Relaxed surfaces of In2S3 (I41/amd)

Miller indices refer to the conventional cell with roughly a = 7.6 Å, c = 32.3 Å. A slab's termination, or an adsorbate's site, needn't be the most stable one. Unless it was free, the lattice is the bulk crystal's, which may come from another functional.

A (001) slab (16 In and 24 S atoms), relaxed in r2SCAN+rVV10:
40
Lattice="7.6355 0 0 0 7.6355 0 0 0 28.1127" pbc="T T F"
S 3.818 0.203 6.97
S 3.818 3.615 6.97
S 0 0.161 7.419
S 0 3.657 7.419
In 1.918 1.909 7.538
In 5.718 1.909 7.538
In 3.818 5.727 8.312
In 0 3.882 9.954
S 1.9 5.727 9.958
S 5.736 5.727 9.958
In 0 7.572 9.954
S 1.826 1.909 10.073
S 5.809 1.909 10.073
In 3.818 1.909 11.521
S 0 3.906 12.507
S 0 7.547 12.507
In 1.776 5.727 12.637
In 5.859 5.727 12.637
S 3.818 3.994 12.834
S 3.818 7.46 12.834
S 2.085 5.727 15.278
S 5.551 5.727 15.278
In 3.818 0.133 15.475
In 3.818 3.685 15.475
S 1.997 1.909 15.606
S 5.638 1.909 15.606
In 0 5.727 16.592
S 0 0.083 18.039
S 0 3.735 18.039
S 3.818 0.009 18.154
In 1.973 1.909 18.158
In 5.663 1.909 18.158
S 3.818 3.809 18.154
In 3.818 5.727 19.801
In 0 3.827 20.575
In 0 7.627 20.575
S 1.748 1.909 20.693
S 5.888 1.909 20.693
S 1.706 5.727 21.143
S 5.93 5.727 21.143
